Relaxed surfaces of Fe2Ni11O14 (P-1)

Miller indices refer to the conventional cell with roughly a = 5.1 Å, b = 5.1 Å, c = 10.2 Å, alpha = 99.4°, beta = 99.9°, gamma = 99.3°. A slab's termination, or an adsorbate's site, needn't be the most stable one. Unless it was free, the lattice is the bulk crystal's, which may come from another functional.

A (-114) slab (10 Fe, 55 Ni and 70 O atoms, net moment 40 μB), relaxed in r2SCAN+U:
135
Lattice="6.6297 0 0 -2.6938 18.4387 0 0 0 22.7387" pbc="T T F"
O 3.325 3.221 6.945
O -0.459 17.746 7.149
O 4.482 0.715 7.219
Ni 5.29 2.597 7.209
O 5.918 4.593 7.239
Ni 3.938 5.2 7.248
O 1.996 5.916 7.213
Ni -0.021 6.589 7.171
O 4.613 7.236 7.199
Ni 2.643 7.89 7.228
O 0.649 8.553 7.198
Ni -1.343 9.212 7.214
O 3.294 9.872 7.183
Ni 1.297 10.528 7.22
O -0.693 11.193 7.198
Ni 3.958 11.856 7.215
O 1.952 12.5 7.198
Ni -0.041 13.186 7.215
O -2.006 13.837 7.198
Ni 2.608 14.444 7.223
O 0.614 15.185 7.195
Ni -1.392 15.887 7.193
O 3.195 16.345 7.199
Fe 2.61 1.368 7.262
O 0.761 2.103 7.268
Ni 1.414 3.979 7.27
Fe 1.436 17.175 7.264
O -0.018 6.548 9.163
Ni 3.282 9.878 9.234
Ni -0.745 17.774 9.237
Ni 4.643 0.718 9.276
O 2.584 1.261 9.261
Fe 0.67 1.946 9.265
O 5.419 2.62 9.255
O 1.175 3.982 9.321
Fe 5.918 4.653 9.276
O 4.014 5.331 9.316
Ni 1.957 5.897 9.29
Ni 4.661 7.255 9.287
O 2.602 7.88 9.302
Ni 0.613 8.517 9.289
O -1.339 9.21 9.277
O 1.277 10.528 9.277
Ni -0.697 11.188 9.269
O 3.946 11.859 9.277
Ni 1.952 12.505 9.267
O -0.037 13.174 9.271
Ni 4.596 13.836 9.265
O 2.605 14.493 9.293
Ni 0.62 15.15 9.265
O -1.367 15.819 9.264
Ni 3.304 16.499 9.26
O 1.311 17.144 9.272
O 6.62 0.046 9.393
O 3.289 9.842 11.247
O 5.877 4.546 11.334
Ni -0.05 13.178 11.337
Ni 6.627 0.008 11.402
O 4.614 0.679 11.366
Ni 2.659 1.372 11.358
O 0.672 2.009 11.35
Ni 5.24 2.632 11.352
Ni 1.312 4.005 11.37
Fe 3.988 5.237 11.355
O 2.109 5.916 11.354
O 4.469 7.271 11.385
Fe 2.59 7.95 11.384
O 0.7 8.64 11.405
Ni 5.266 9.181 11.369
Ni 1.338 10.555 11.386
O -0.724 11.177 11.388
Ni 3.918 11.815 11.381
O 1.963 12.508 11.372
O 4.583 13.833 11.371
Ni 2.606 14.49 11.364
O 0.616 15.163 11.36
Ni -1.373 15.813 11.369
O 3.268 16.463 11.379
Ni 1.278 17.136 11.375
O -0.699 17.792 11.368
O 3.289 3.344 11.492
O -0.043 13.14 13.345
Ni -0.666 4.67 13.45
O 3.975 5.306 13.437
Ni 4.62 7.29 13.448
O 2.563 7.856 13.423
O -1.227 9.204 13.418
O 1.279 17.132 13.446
O 6.615 0.012 13.468
Ni 4.625 0.682 13.471
O 2.631 1.328 13.462
Ni 0.645 1.999 13.47
O 5.3 2.659 13.462
Ni 3.295 3.309 13.504
O 1.287 3.976 13.461
Ni 1.916 5.931 13.452
Fe 0.659 8.533 13.463
O 1.158 10.567 13.484
Fe -0.723 11.241 13.473
O 3.993 11.925 13.477
Ni 1.934 12.469 13.463
Ni -2.001 13.851 13.502
O 2.573 14.481 13.466
Ni 0.58 15.126 13.478
O -1.379 15.806 13.475
Ni 3.263 16.475 13.473
Ni -0.713 17.789 13.474
O -0.035 6.639 13.575
Ni 6.618 0 15.524
O 4.626 0.687 15.541
Ni 2.619 1.331 15.524
O 0.64 1.993 15.54
Ni 5.28 2.658 15.519
Ni 1.291 3.974 15.525
O 5.928 4.633 15.541
Ni 3.934 5.297 15.511
O 1.964 5.951 15.54
O 4.581 7.271 15.526
Ni 2.64 7.986 15.49
O 0.659 8.593 15.5
Ni 5.163 9.207 15.469
Ni 1.288 10.59 15.53
O -0.813 11.084 15.471
Fe 3.968 11.818 15.477
O 2.096 12.472 15.52
Fe 2.448 14.45 15.475
O 0.688 15.28 15.54
Ni -1.354 15.739 15.545
O 3.27 16.441 15.543
Ni 1.275 17.181 15.515
O -0.74 17.788 15.541
O 3.284 3.314 15.556
Ni -0.031 6.597 15.568
O 4.342 13.879 15.589
O 3.252 9.966 15.794

A (2-12) slab (10 Fe, 55 Ni and 70 O atoms, net moment 40 μB), relaxed in r2SCAN+U:
135
Lattice="10.6958 0 0 -4.0902 11.4809 0 0 0 22.6487" pbc="T T F"
O -0.857 6.605 6.956
Ni 5.33 5.352 7.127
Ni 6.112 9.412 7.143
O 0.012 10.617 7.133
Ni 8.661 0.441 7.182
O 6.574 0.818 7.173
Ni 4.562 1.207 7.186
O 2.492 1.616 7.166
Ni 0.426 2.037 7.185
O 9.073 2.469 7.166
Ni 7.018 2.857 7.201
O 4.992 3.266 7.185
Ni 2.904 3.614 7.188
O 0.821 4.102 7.163
Ni -1.179 4.523 7.245
O 7.463 4.932 7.193
O 3.274 5.55 7.213
Ni 1.281 6.157 7.183
O 6.028 7.339 7.196
O 1.475 8.2 7.158
O -2.388 8.968 7.166
O 4.191 10.008 7.167
Ni 2.176 10.176 7.156
Ni -2.029 11.067 7.184
O -4.039 11.463 7.16
Fe 7.93 6.893 7.31
Fe -0.383 8.574 7.303
O 5.357 5.367 9.141
Ni 6.6 0.803 9.231
O 4.54 1.227 9.24
Ni 2.486 1.629 9.239
O 0.444 2.04 9.246
Ni 9.069 2.427 9.238
Ni 0.812 4.127 9.194
Fe 3.355 5.732 9.182
O 1.396 6.143 9.247
Ni 1.687 8.18 9.193
O 6.201 9.395 9.204
Ni 4.132 9.828 9.183
O 2.096 10.227 9.221
Ni 0.049 10.676 9.226
O -2.027 11.057 9.241
Ni -4.077 11.474 9.223
O 8.659 0.409 9.266
O 7 2.872 9.256
Ni 4.973 3.292 9.277
O 2.923 3.688 9.272
O -1.257 4.408 9.289
Ni 7.42 4.907 9.294
O 7.742 6.971 9.266
Fe 5.734 7.366 9.253
O 3.771 7.733 9.318
O -0.374 8.695 9.25
Ni -2.418 9 9.258
O 0.817 4.132 11.221
Ni 8.655 0.4 11.336
O 6.613 0.802 11.334
Ni 4.549 1.182 11.329
O 2.479 1.628 11.329
Ni 6.981 2.886 11.305
Ni 2.902 3.684 11.342
Fe -1.162 4.501 11.308
O 3.177 5.729 11.288
Fe 1.225 6.13 11.341
Ni 7.857 6.948 11.307
O 5.843 7.477 11.277
Ni 3.777 7.746 11.344
O 1.663 8.159 11.288
Ni -0.388 8.572 11.298
O -2.415 9.004 11.32
Ni 6.21 9.45 11.32
O 4.146 9.83 11.314
Ni 2.103 10.231 11.313
O 0.042 10.636 11.331
Ni -2.014 11.056 11.324
O -4.069 11.477 11.317
Ni 0.451 2.06 11.351
O 9.096 2.472 11.36
O 4.916 3.155 11.372
O 7.582 4.902 11.361
O -0.754 6.499 11.428
O 6.988 2.898 13.33
O 8.663 0.405 13.428
O 4.558 1.237 13.445
Ni 2.481 1.631 13.39
O 0.437 1.937 13.398
Fe 5.025 3.265 13.396
O 3.017 3.661 13.383
O -1.333 4.489 13.402
Ni 3.339 5.725 13.355
O 1.32 6.224 13.36
O 7.836 6.943 13.377
Ni 5.786 7.339 13.372
O 3.759 7.76 13.393
Ni 1.69 8.204 13.411
O -0.38 8.592 13.403
Ni -2.423 9.002 13.41
O 6.219 9.405 13.409
Ni 4.159 9.828 13.418
O 2.1 10.222 13.383
Ni 0.05 10.639 13.426
O -2 11.056 13.408
Ni -4.076 11.437 13.422
Ni 6.627 0.804 13.466
Ni 9.072 2.451 13.455
Fe 7.404 4.9 13.466
O 5.402 5.265 13.508
Ni -0.749 6.504 13.455
Fe 0.446 2.057 15.346
Fe 2.829 3.738 15.339
O 7.485 5.082 15.436
Ni 1.242 6.109 15.404
Ni 3.741 7.775 15.448
O 0.052 0.015 15.516
Ni 8.583 0.456 15.493
O 6.568 0.624 15.482
Ni 4.647 1.22 15.506
O 2.451 1.664 15.483
O 9.284 2.432 15.49
O 4.731 3.293 15.453
Ni -1.218 4.475 15.466
Ni 5.429 5.28 15.522
O 3.296 5.7 15.456
O -0.757 6.529 15.486
Ni 7.855 7.018 15.461
O 5.767 7.366 15.464
O 1.686 8.163 15.482
Ni -0.363 8.595 15.463
O -2.428 9.016 15.482
Ni 6.197 9.424 15.462
O 4.185 9.814 15.476
Ni 2.098 10.191 15.467
O 0.011 10.649 15.489
Ni -1.998 11.045 15.465
O 0.92 4.027 15.693

A (12-2) slab (10 Fe, 55 Ni and 70 O atoms, net moment 40 μB), relaxed in r2SCAN+U:
135
Lattice="10.6626 0 0 -4.1311 11.4392 0 0 0 22.807" pbc="T T F"
O 0.369 1.966 6.956
O 8.655 0.441 7.238
O 4.528 1.221 7.224
O 6.967 2.863 7.221
Ni 4.914 3.271 7.25
Ni 7.357 4.865 7.24
O 5.325 5.325 7.232
O 1.168 6.099 7.204
Fe -0.882 6.684 7.238
O 7.824 6.788 7.197
Ni 5.82 7.43 7.215
O 3.701 7.75 7.234
O -0.261 8.521 7.229
O 5.993 9.514 7.182
Ni 4.045 9.832 7.25
O 2.023 10.24 7.237
Ni -0.055 10.589 7.223
Fe 0.041 0.003 7.276
Ni 6.558 0.832 7.253
Ni 2.425 1.697 7.286
Ni 9.067 2.439 7.252
O 2.857 3.691 7.25
Ni 0.823 4.012 7.274
O -1.188 4.502 7.27
Ni 3.282 5.73 7.256
Ni 1.691 8.16 7.253
O -2.084 11.179 7.277
O -0.84 6.517 9.187
Ni 6.167 9.384 9.242
Ni 8.667 0.451 9.308
O 6.594 0.816 9.318
Ni 4.556 1.225 9.295
O 2.58 1.593 9.341
O 8.946 2.519 9.288
Ni 6.957 2.87 9.306
O 4.924 3.287 9.317
Ni 2.853 3.645 9.308
O 0.801 4.171 9.342
Fe -1.208 4.455 9.323
O 7.434 4.926 9.329
Ni 5.338 5.329 9.293
O 3.284 5.715 9.308
Ni 1.217 6.16 9.325
Ni 7.809 6.985 9.292
O 5.758 7.37 9.275
Ni 3.703 7.768 9.3
O 1.637 8.17 9.333
Ni -0.413 8.556 9.316
O 4.097 9.824 9.326
Ni 2.045 10.218 9.308
O -0.034 10.601 9.29
Fe -2.06 11.07 9.258
O -4.089 11.367 9.264
O -2.422 9.013 9.443
O -1.195 4.41 11.349
O -2.079 11.025 11.261
Ni 0.048 0.051 11.396
O 8.648 0.425 11.384
Ni 6.589 0.83 11.403
O 4.53 1.236 11.423
Ni 2.468 1.61 11.411
Ni 9.063 2.429 11.364
O 6.998 2.883 11.411
Ni 4.943 3.279 11.409
O 2.856 3.665 11.4
Fe 0.829 4.131 11.372
Ni 7.432 4.962 11.41
O 5.354 5.319 11.399
Ni 3.324 5.721 11.407
O 1.351 6.076 11.418
O 7.696 7.024 11.389
Ni 5.723 7.378 11.4
O 3.693 7.781 11.408
Ni 1.615 8.138 11.397
Fe -2.445 8.969 11.435
O 6.19 9.435 11.407
Ni 4.104 9.821 11.398
O 2.049 10.216 11.396
Ni -0.016 10.671 11.443
O 0.464 2.075 11.546
O -0.42 8.69 11.458
O 0.807 4.087 13.364
O 10.598 0.068 13.466
Ni 8.622 0.435 13.512
O 6.584 0.844 13.489
Ni 4.511 1.209 13.499
O 2.473 1.733 13.543
Fe 0.444 2.03 13.549
O 9.081 2.499 13.517
Ni 7.002 2.882 13.499
O 4.95 3.276 13.481
Ni -1.202 4.544 13.491
O 7.409 4.93 13.474
Ni 5.344 5.332 13.507
O 3.289 5.73 13.532
Ni 1.238 6.114 13.515
Ni 7.829 6.94 13.482
O 5.762 7.384 13.499
Ni 3.709 7.771 13.514
O 1.612 8.174 13.478
Fe -0.408 8.644 13.484
O -2.417 8.929 13.465
Ni 6.194 9.455 13.499
O 4.122 9.812 13.49
Ni 2.09 10.23 13.501
O 0.101 10.581 13.519
Ni 2.88 3.716 13.565
O -0.775 6.582 13.62
Fe 2.474 1.658 15.531
O 0.469 1.921 15.53
O -0.428 8.598 15.537
Ni -2.439 9.088 15.533
Ni -4.041 11.402 15.521
O 8.65 0.439 15.583
Ni 6.62 0.829 15.554
O 4.523 1.22 15.568
Ni 9.101 2.511 15.584
O 7.024 2.859 15.57
Ni 5.002 3.267 15.557
O 3.054 3.586 15.625
O -1.355 4.579 15.578
Ni 7.355 4.94 15.554
O 5.346 5.35 15.573
Ni 3.227 5.67 15.592
O 1.223 6.312 15.61
Fe -0.734 6.416 15.569
O 7.878 7.001 15.603
Ni 5.765 7.37 15.551
O 3.721 7.775 15.575
Ni 1.69 8.235 15.567
O 6.19 9.409 15.557
Ni 4.133 9.828 15.557
O 2.079 10.237 15.586
Ni -0.02 10.661 15.555
O -1.985 11.134 15.851
